Relaxed point defects in Cu2CdSnSe3S (Cm)

Each is one defect in a periodic cell, named by the atoms that it adds and removes. Nearby atoms may have rearranged, and its site needn't be the most stable one. Unless it was free, the lattice is the bulk crystal's, which may come from another functional.

One Cu vacancy (Cd6Cu11S6Se18Sn6), relaxed in r2SCAN:
47
Lattice="-4.052 -8.1832 5.6634 4.052 -8.1832 -5.6634 8.2063 -4.0916 5.6575" pbc="T T T"
S 3.969 -8.209 -4.458
Sn 2.101 -8.224 -2.928
Se 6.135 -10.258 -1.314
Se 2.015 -10.207 -1.295
Se 2.042 -6.192 -1.33
Cu 4.035 -14.187 -0.069
Cu 8.221 -10.103 -0.068
Cu 4.077 -10.349 -0.018
Cu 4.087 -6.015 -0.021
Cu -0.002 -1.952 0.036
Cu -0.014 -10.152 0.073
Se 4.151 -16.344 1.139
Se 0.12 -12.324 1.104
Se 4.17 -8.182 1.14
S 4.034 -12.276 1.208
Se 8.259 -12.259 1.151
S -0.057 -8.188 1.218
S 8.13 -8.191 1.197
Se 0.07 -4.12 1.158
S 4.044 -4.091 1.213
Cd 1.965 -16.356 2.678
Sn 2.072 -12.252 2.725
Cd 6.11 -12.276 2.708
Cd 2.022 -8.18 2.718
Sn 6.198 -8.171 2.739
Sn 2.101 -4.084 2.744
Sn 6.154 -16.389 2.762
Sn -1.974 -8.154 2.791
Se 2.088 -14.268 4.34
Se -2.02 -10.215 4.345
Se 6.167 -6.167 4.35
Se 6.246 -18.326 4.388
Se 6.17 -14.353 4.35
Se 2.085 -10.261 4.367
Se 6.157 -10.183 4.353
Se -2.095 -6.209 4.408
Se 2.081 -6.089 4.358
Cu 8.209 -10.361 5.649
Cu 4.128 -14.434 5.661
Cu 0.023 -10.334 5.666
Cu 4.123 -10.111 5.695
Cu 4.127 -6.242 5.675
Se 4.209 -12.28 6.832
S 4.058 -8.17 6.894
Cd 6.212 -16.375 8.324
Cd 2.06 -12.198 8.425
Cd 6.141 -8.253 8.427
